Relaxed structures: amorphous Hf57Nb23Ti20 oxide

A learned potential made each cell by melting and quenching, and DFT then relaxed it at 0 K.

A cell of the glass, with its volume free (Hf18Nb8O68Ti6), relaxed in r2SCAN+rVV10:
100
Lattice="10.7681 0 0 0 10.7681 0 0 0 10.7681" pbc="T T T"
Hf 4.144 8.118 0.114
Nb 5.968 0.013 0.196
O 5.421 1.822 0.192
O 9.385 8.705 0.228
Hf 9.563 0.022 0.351
O 2.118 8.468 0.449
O 6.132 8.479 0.512
Hf 2.079 10.643 0.728
O 8.804 2.113 0.836
Hf 7.766 7.407 0.795
Hf 6.024 3.905 0.996
O 2.733 1.924 1.144
O 7.054 5.555 1.111
O 4.199 6.511 1.132
O 4.095 10.079 1.052
O 10.47 6.654 1.265
O 0.395 0.854 1.49
O 1.514 4.221 1.943
O 4.374 4.178 2.126
O 6.33 10.647 2.099
Ti 0.095 5.211 2.384
O 8.972 0.216 2.491
O 9.499 4.05 2.461
O 7.907 8.334 2.625
O 6.723 2.968 2.688
O 2.227 10.308 2.734
Hf 8.606 2.368 2.92
Hf 2.786 3.029 2.907
Hf 3.804 6.105 3.015
O 0.037 9.194 3.033
Hf 4.439 10.324 3.057
Nb 0.197 0.264 3.336
O 4.438 1.598 3.251
O 1.891 6.729 3.286
O 3.881 8.326 3.278
Ti 7.626 9.848 3.399
O 1.68 1.681 3.965
Hf 1.868 8.657 4.006
O 2.865 4.607 4.325
O 0.016 5.354 4.258
O 7.155 1.134 4.441
O 9.933 1.589 4.362
O 5.976 9.575 4.371
O 5.055 6.619 4.537
Nb 5.663 2.398 4.574
O 7.671 6.158 4.569
O 5.675 4.193 4.759
O 3.367 10.118 4.9
O 8.603 9.809 5.134
O 0.824 10.261 5.137
O 8.827 3.614 5.339
O 0.403 7.713 5.294
Hf 1.683 5.88 5.437
Hf 4.636 8.439 5.474
Ti 2.392 0.95 5.597
O 3.875 1.948 5.612
Hf 9.268 5.545 5.622
Ti 6.307 5.72 5.62
O 2.828 7.592 5.688
Nb 10.131 9.091 6.099
Ti 9.838 2.381 6.268
O 6.315 2.268 6.429
Hf 7.125 0.22 6.472
O 0.843 1.736 6.64
O 0.198 5.267 6.765
O 5.905 7.401 6.757
O 9.259 7.448 6.776
O 5.154 10.095 6.772
O 8.814 1.135 6.939
O 7.673 5.558 7.046
O 2.612 0.035 7.323
O 2.528 5.314 7.349
O 5.236 4.763 7.446
O 7.676 9.347 7.594
O 10.73 9.857 7.613
Nb 7.582 7.488 7.77
O 9.795 3.411 8.032
Nb 4.334 0.278 8.207
Hf 5.973 3.027 8.31
O 6.236 0.935 8.41
O 4.095 2.258 8.388
Hf 0.963 0.713 8.519
Nb 3.893 5.457 8.622
Hf 0.7 4.768 8.688
O 1.379 2.706 9.097
O 4.141 7.216 9.061
O 0.468 6.737 9.364
O 9.917 1.238 9.486
O 7.717 7.046 9.519
O 4.837 9.816 9.53
O 2.758 0.642 9.697
O 7.357 3.495 9.728
O 2.498 4.778 9.829
Nb 9.197 3.015 9.893
O 4.846 4.124 9.923
Hf 3.104 2.78 10.154
O 0.564 10.101 10.195
O 10.282 4.382 10.386
O 7.676 10.67 10.437
Ti 0.326 7.83 10.756

A cell of the glass, with its volume free (Hf18Nb6O65Ti7), relaxed in r2SCAN+rVV10:
96
Lattice="10.5399 0 0 0 10.5399 0 0 0 10.5399" pbc="T T T"
Hf 2.064 8.662 0.109
Hf 5.592 9.14 0.492
Ti 9.05 2.112 0.606
Nb 2.529 1.92 0.795
O 4.189 4.914 0.859
Hf 9.206 5.221 0.88
O 7.156 5.436 0.905
O 8.912 0.311 1.049
O 0.191 8.028 0.952
O 7.25 2.485 1.093
Ti 2.4 5.144 1.087
O 0.481 1.932 1.152
Nb 9.124 9.013 1.264
Ti 5.816 3.586 1.426
O 5.119 7.241 1.576
O 7.339 8.629 1.698
O 0.474 5.262 1.812
O 4.566 2.328 1.889
O 9.321 3.407 2.004
O 2.199 3.443 2.13
O 2.206 8.868 2.136
O 8.995 6.848 2.218
O 4.845 9.903 2.207
O 2.545 6.434 2.436
O 2.55 0.861 2.473
Hf 6.883 6.723 2.618
Ti 0.445 2.907 2.79
Hf 0.585 7.075 2.9
O 6.062 4.712 2.976
O 10.195 9.29 3.031
Hf 3.921 7.937 3.134
Hf 4.496 0.966 3.493
Nb 1.433 10.141 3.503
O 0.14 1.167 3.656
O 5.804 7.917 4.009
O 3.352 9.667 4.289
O 5.827 2.471 4.395
O 7.635 6.15 4.399
O 1.419 8.14 4.415
O 0.972 3.513 4.566
O 8.841 3.752 4.569
O 10.421 6.077 4.731
O 5.751 0.06 4.838
Hf 6.831 4.287 4.826
O 3.528 6.902 4.923
O 3.221 1.635 4.975
O 8.425 8.947 5.035
O 8.222 1.347 5.16
Hf 9.6 0.001 5.267
O 1.116 10.23 5.401
Nb 10.217 4.231 5.654
Hf 8.897 7.072 5.685
Ti 6.581 1.434 5.839
Hf 6.246 8.877 5.76
O 5.555 5.396 5.924
Nb 2.633 8.728 6.021
O 3.185 4.086 6.488
Nb 3.899 5.833 6.52
Ti 3.196 2.244 6.594
O 6.856 3.168 6.641
O 4.471 8.566 6.557
O 8.64 5.255 6.679
O 7.249 7.591 6.946
O 2.161 7.14 7.048
O 9.715 2.957 7.128
O 7.044 10.47 7.1
O 4.799 1.704 7.337
O 9.863 10.375 7.289
O 9.799 7.48 7.445
O 2.434 9.942 7.445
O 1.724 1.802 7.74
O 0.732 4.811 7.702
Hf 8.045 3.849 8.064
O 4.317 6.006 8.358
Hf 0.788 6.666 8.508
Ti 1.004 10.517 8.491
Hf 8.331 0.141 8.679
Hf 8.079 7.227 8.729
Hf 0.55 3.082 8.75
O 7.108 5.438 8.813
O 7.625 2.015 8.935
O 0.893 8.725 8.986
Hf 5.547 1.767 9.206
O 10.059 1.246 9.326
O 9.617 6.253 9.732
O 6.398 0.024 9.833
O 6.41 7.645 9.806
O 8.719 8.969 9.786
O 5.641 3.639 9.942
O 9.38 3.688 9.904
Hf 5.44 5.847 9.983
O 3.916 8.697 10.144
O 3.868 1.398 10.154
O 1.976 3.464 10.159
O 1.973 6.472 10.219
O 1.735 0.158 10.289

A cell of the glass, with its volume free (Hf18Nb8O68Ti6), relaxed in r2SCAN+rVV10:
100
Lattice="10.9103 0 0 0 10.9103 0 0 0 10.9103" pbc="T T T"
Hf 7.438 6.253 0.004
O 2.088 0.087 0.214
O 5.847 0.466 0.344
Hf 0.521 4.327 0.305
O 5.51 6.525 0.318
O 8.763 7.616 0.534
O 4.194 8.957 0.494
O 7.252 2.77 0.836
O 9.634 3.743 0.973
Hf 2.213 1.589 1.463
O 10.803 8.54 1.452
Nb 5.383 9.969 1.517
O 7.047 9.179 1.641
Hf 5.422 2.271 1.697
O 3.289 6.588 1.724
O 7.714 5.564 1.772
O 1.078 5.386 1.975
O 0.431 2.08 2.098
Hf 1.683 7.802 2.105
O 4.035 0.725 2.164
O 3.347 3.387 2.219
Hf 8.97 8.987 2.21
Hf 8.158 3.755 2.389
O 2.405 9.477 2.729
O 6.542 0.912 2.774
O 6.03 3.674 2.967
Nb 2.642 4.948 3.037
O 5.076 9.739 3.433
O 9.805 10.488 3.379
O 2.039 1.032 3.715
O 9.105 2.434 3.691
Ti 3.301 10.617 3.808
Hf 10.855 1.289 3.859
O 9.046 7.984 3.865
O 4.129 5.842 3.988
O 1.875 6.99 3.958
Ti 6.314 0.176 4.384
O 7.871 4.56 4.393
O 10.059 5.691 4.507
O 1.76 4.436 4.576
O 6.596 6.651 4.642
Hf 5.755 4.782 4.698
O 7.616 10.042 4.828
Nb 8.389 6.5 5.096
O 4.397 3.201 5.173
O 3.113 9.226 5.237
O 4.576 0.418 5.358
O 7.049 1.691 5.422
Ti 3.783 7.174 5.412
Hf 9.51 9.493 5.378
Hf 0.796 6.017 5.491
O 0.474 10.441 5.459
O 10.614 2.344 5.645
Hf 8.532 3.069 5.626
O 0.011 7.981 5.955
Ti 1.521 9.11 6.2
O 8.273 8.039 6.346
O 6.607 3.862 6.434
O 4.709 5.794 6.421
Nb 5.406 2.405 6.468
O 2.359 7.095 6.49
O 4.934 8.147 6.611
O 8.6 5.54 6.76
O 0.272 5.028 7.227
Hf 4.464 10.045 7.153
O 9.18 10.177 7.329
O 5.667 0.741 7.421
Hf 0.326 2.791 7.536
O 9.187 3.229 7.582
O 2.419 9.706 7.671
Ti 5.093 6.757 8.017
O 0.414 0.942 8.098
O 2.208 3.368 8.127
Nb 7.952 8.714 8.175
O 6.351 9.539 8.175
O 4.697 2.861 8.251
Nb 9.616 5.251 8.399
O 6.756 7.039 8.742
O 9.379 7.173 8.656
Ti 10.141 10.802 8.973
O 7.345 1.82 9.124
O 3.892 7.833 9.09
O 4.104 10.719 9.095
O 4.457 5.363 9.178
Hf 5.518 1.264 9.417
O 10.57 3.578 9.421
O 0.493 9.463 9.398
Nb 3.334 3.714 9.515
O 8.181 4.775 9.695
O 8.865 9.392 9.71
Hf 2.566 9.613 9.851
O 10.799 5.924 10.137
Hf 8.689 2.712 10.198
O 9.724 1.006 10.309
Hf 10.482 7.908 10.351
O 2.482 5.228 10.498
O 4.506 2.616 10.731
Nb 3.736 6.726 10.734
O 1.93 2.888 10.79
O 1.869 7.856 10.861

A cell of the glass, with its volume free (Hf18Nb8O68Ti6), relaxed in r2SCAN+rVV10:
100
Lattice="10.74 0 0 0 10.74 0 0 0 10.74" pbc="T T T"
O 9.355 0.869 0.118
O 8.075 3.824 0.242
O 0.112 3.345 0.412
O 2.627 0.858 0.568
O 0.92 7.273 0.637
O 2.927 5.92 0.663
O 4.911 7.989 0.779
O 7.157 1.751 1.129
Hf 6.078 3.433 1.106
Hf 0.172 5.406 1.124
O 4.937 0.301 1.303
O 9.006 6.03 1.31
O 2.584 8.981 1.316
Hf 9.158 2.417 1.383
Hf 1.907 2.613 1.35
O 4.008 3.786 1.407
O 10.182 9.432 2.028
O 0.249 1.525 2.223
Ti 3.184 10.635 2.151
O 6.877 9.161 2.333
O 1.604 4.377 2.439
Hf 6.538 0.426 2.522
Hf 0.99 8.152 2.511
O 7.089 4.512 2.642
Nb 3.554 5.541 2.553
O 9.789 4.013 2.668
O 5.22 6.308 2.694
Ti 5.418 8.252 2.678
O 8.561 1.092 3.036
O 2.966 1.641 3.004
O 5.625 2.376 3.018
O 0.07 6.361 3.025
Nb 8.507 5.562 3.074
Nb 10.223 0.053 3.248
O 2.643 7.017 3.177
O 1.713 10.078 3.238
O 4.522 9.831 3.3
O 8.235 7.316 3.881
Ti 4.187 2.6 4.069
O 3.656 4.349 4.154
Hf 0.475 4.559 4.256
O 6.373 0.464 4.545
O 0.106 8.747 4.457
O 5.476 8.12 4.703
O 8.791 10.086 4.758
O 0.311 0.693 4.902
O 9.355 5.159 4.879
O 1.427 3.064 5.148
O 9.197 2.576 5.212
Nb 9.027 8.202 5.322
Hf 1.611 9.94 5.28
Ti 5.216 9.893 5.375
Nb 8.045 1.136 5.546
O 3.545 10.537 5.574
O 1.476 5.59 5.661
O 4.323 2.537 5.895
O 6.912 5.558 5.87
O 7.006 2.663 6.375
Hf 5.616 6.917 6.396
O 2.224 8.359 6.38
O 7.519 8.439 6.382
Hf 2.965 4.186 6.45
Hf 8.324 4.27 6.471
O 3.943 5.998 6.461
Hf 0.337 1.952 6.586
O 10.124 7.382 6.667
O 6.483 0.115 6.864
O 9.215 0.741 6.952
O 1.421 0.085 7.126
O 4.861 8.979 7.061
O 10.233 3.866 7.234
Hf 1.24 6.842 7.22
O 1.887 2.828 7.594
Hf 5.505 2.25 7.764
Hf 3.045 9.743 7.777
O 4.459 3.958 8.002
O 4.118 0.812 8.147
Nb 6.781 9.357 8.168
O 1.985 5.237 8.331
O 7.925 4.881 8.36
O 6.247 7.483 8.353
O 10.562 1.837 8.733
O 8.542 9.712 8.747
O 7.409 1.792 8.808
O 1.735 8.063 8.863
Hf 0.636 3.722 9.018
Nb 8.94 0.842 9.068
O 4.016 6.727 9.395
O 5.974 10.128 9.614
O 3.441 9.552 9.734
Hf 3.839 4.612 9.838
O 10.278 5.387 9.805
O 5.108 2.554 10.027
Ti 8.393 5.39 10
Hf 4.362 0.619 10.184
O 2.325 3.358 10.224
Ti 5.801 7.01 10.23
O 7.581 7.022 10.367
Nb 2.718 7.785 10.485
O 5.706 5.161 10.609

A cell of the glass, with its volume free (Hf19Nb6O67Ti7), relaxed in r2SCAN+rVV10:
99
Lattice="10.5913 0 0 0 10.5913 0 0 0 10.5913" pbc="T T T"
O 6.447 6.428 0.089
Hf 9.224 9.83 0.142
Ti 1.535 1.419 0.159
O 9.878 7.915 0.241
O 0.549 10.38 0.347
O 7.078 3.71 0.407
O 3.668 5.164 0.411
O 3.675 7.981 0.374
Nb 8.842 3.321 0.541
Hf 4.908 3.44 0.492
O 8.781 1.343 0.727
O 9.229 5.315 0.699
O 0.62 2.86 0.925
Hf 1.916 8.902 0.922
O 2.876 0.237 0.967
O 1.584 6.546 1.057
Nb 1.887 4.49 1.152
O 5.122 1.724 1.299
O 5.748 9.557 1.3
Ti 6.671 5.915 1.929
O 8.028 7.399 1.936
Hf 10.177 6.751 1.964
O 8.56 9.812 2.054
O 5.473 4.506 2.253
Hf 4.473 0.23 2.393
O 3.082 3.578 2.373
O 0.527 8.591 2.401
O 8.844 3.086 2.56
O 5.667 7.288 2.609
Ti 8.64 1.141 2.678
O 0.708 4.993 2.678
O 2.959 9.125 2.825
Nb 7.02 8.916 2.868
O 6.898 0.438 3.191
O 7.861 5.248 3.192
O 10.242 0.685 3.376
Hf 4.417 3.815 3.872
Hf 4.11 7.763 3.882
O 5.275 9.435 3.883
O 4.557 1.603 4.022
O 9.997 6.773 3.959
Ti 1.215 8.922 4.103
Nb 8.281 3.903 4.394
O 4.434 5.801 4.351
O 6.413 3.375 4.476
O 2.051 7.273 4.462
O 7.667 8.378 4.527
O 8.383 1.819 4.576
Hf 0.931 5.395 4.647
O 10.196 9.113 4.995
O 1.822 10.443 5.036
Hf 6.329 1.233 5.059
O 10.091 4.081 5.102
Ti 9.902 0.401 5.177
O 2.648 4.457 5.291
Ti 8.949 7.403 5.467
O 8.231 5.693 5.754
O 4.128 7.858 5.899
O 8.44 0.193 6.305
O 0.067 6.425 6.288
Hf 3.739 5.856 6.399
O 0.105 1.438 6.462
O 5.841 10.447 6.525
O 5.652 2.379 6.609
O 5.51 5.171 6.724
O 8.283 3.273 6.826
Hf 1.949 0.494 6.95
O 6.542 8.096 7.201
O 9.128 8.161 7.218
Hf 9.511 4.94 7.286
Ti 4.885 8.733 7.333
O 0.883 9.49 7.416
O 3.168 2.129 7.484
O 0.665 3.868 7.497
O 2.172 6.801 7.516
Hf 6.498 3.902 7.74
O 3.591 10.22 7.673
Hf 7.594 9.68 7.83
Hf 9.216 1.672 7.936
Nb 0.554 7.742 7.865
Hf 5.093 1.122 8.086
O 3.399 4.817 8.228
O 7.237 1.201 8.383
Nb 2.138 3.436 8.509
O 7.806 5.299 8.504
O 4.477 7.409 8.653
O 10.094 6.296 8.765
O 9.328 10.454 8.834
O 1.102 1.534 8.942
O 5.647 9.84 8.992
O 5.352 2.973 9.14
O 9.331 3.16 9.299
Hf 2.84 6.497 9.632
O 1.509 8.095 9.552
O 1.435 4.803 9.847
O 7.695 8.608 9.765
Hf 8.434 6.663 9.902
Hf 5.544 8.302 10.315
O 2.919 2.751 10.354

A cell of the glass, with its volume free (Hf18Nb8O68Ti6), relaxed in r2SCAN+rVV10:
100
Lattice="10.7462 0 0 0 10.7462 0 0 0 10.7462" pbc="T T T"
O 7.697 2.739 0.25
O 4.011 2.716 0.397
O 4.452 8.729 0.593
O 0.66 2.804 0.703
Hf 9.57 3.548 0.67
Hf 3.812 4.722 0.847
O 9.05 0.529 0.911
Hf 5.866 2.259 0.993
O 1.791 8.424 0.998
Hf 2.298 1.906 1.163
O 8.137 5.072 1.439
O 10.624 5.522 1.44
O 7.073 7.576 1.384
Ti 10.357 10.266 1.442
O 4.959 0.449 1.523
Ti 8.782 6.766 1.529
O 5.608 4.316 1.57
O 10.025 8.362 1.578
O 1.313 0.338 1.866
Ti 3.256 8.179 1.92
O 2.843 6.218 1.97
O 2.448 3.885 2.255
O 9.075 3.078 2.613
Nb 1.191 5.535 2.735
O 6.288 2.192 2.946
O 4.881 7.515 2.893
Hf 7.212 4.056 3.011
O 3.239 9.696 2.976
O 3.174 1.658 3.138
O 8.739 6.771 3.45
Nb 6.602 7.815 3.374
O 8.263 9.21 3.391
O 10.614 10.16 3.378
O 0.958 7.135 3.591
Hf 4.859 0.532 3.658
Nb 1.727 10.736 3.837
O 5.991 9.641 3.929
O 6.446 5.777 4.023
O 0.582 4.274 4.135
Hf 10.095 8.341 4.107
O 0.974 1.731 4.33
Hf 2.525 3.291 4.335
Hf 9.804 2.601 4.503
O 4.575 3.924 4.54
O 8.638 0.988 4.57
O 8.287 4.103 4.773
O 2.624 5.422 4.899
Ti 7.748 10.254 4.863
O 3.318 0.072 5.133
O 1.344 9.257 5.093
O 6.01 1.045 5.299
O 7.19 7.822 5.293
Nb 4.748 5.519 5.496
Hf 8.18 5.93 5.575
O 10.18 6.711 5.645
O 4.434 7.529 5.707
O 9.361 9.348 5.707
Ti 1.166 6.03 6.01
O 2.736 2.691 6.19
Hf 3.006 9.097 6.308
O 10.01 2.706 6.441
O 6.32 5.792 6.565
O 7.311 9.967 6.837
O 2.165 7.222 6.949
Hf 6.048 8.162 7.031
O 4.796 9.798 7.038
Hf 5.944 0.751 7.185
O 3.954 4.807 7.172
O 8.935 5.028 7.337
O 1.178 4.803 7.366
O 10.568 0.086 7.74
Nb 9.337 9.443 7.658
O 7.943 7.605 7.811
O 7.548 1.667 8.025
Nb 3.114 3.055 7.954
Hf 10.444 3.518 8.09
O 2.312 9.865 8.063
O 4.458 1.82 8.171
O 4.81 7.27 8.378
O 10.423 8.135 8.367
O 1.443 2.225 8.505
Hf 3.125 6.166 8.647
Nb 8.489 6.081 8.904
Ti 1.279 0.249 8.956
O 8.47 10.099 9.263
O 5.916 9.252 9.364
O 9.735 2.197 9.549
O 3.042 4.311 9.517
Nb 8.151 1.157 9.721
O 9.709 4.714 9.683
O 6.874 5.819 9.655
O 1.569 6.67 9.689
O 6.167 0.971 10.119
O 2.736 0.585 10.298
Hf 5.778 7.512 10.289
O 0.341 10.042 10.3
O 9.176 7.116 10.403
Hf 0.333 7.966 10.372
Hf 4.599 10.477 10.402
O 4.213 6.312 10.508
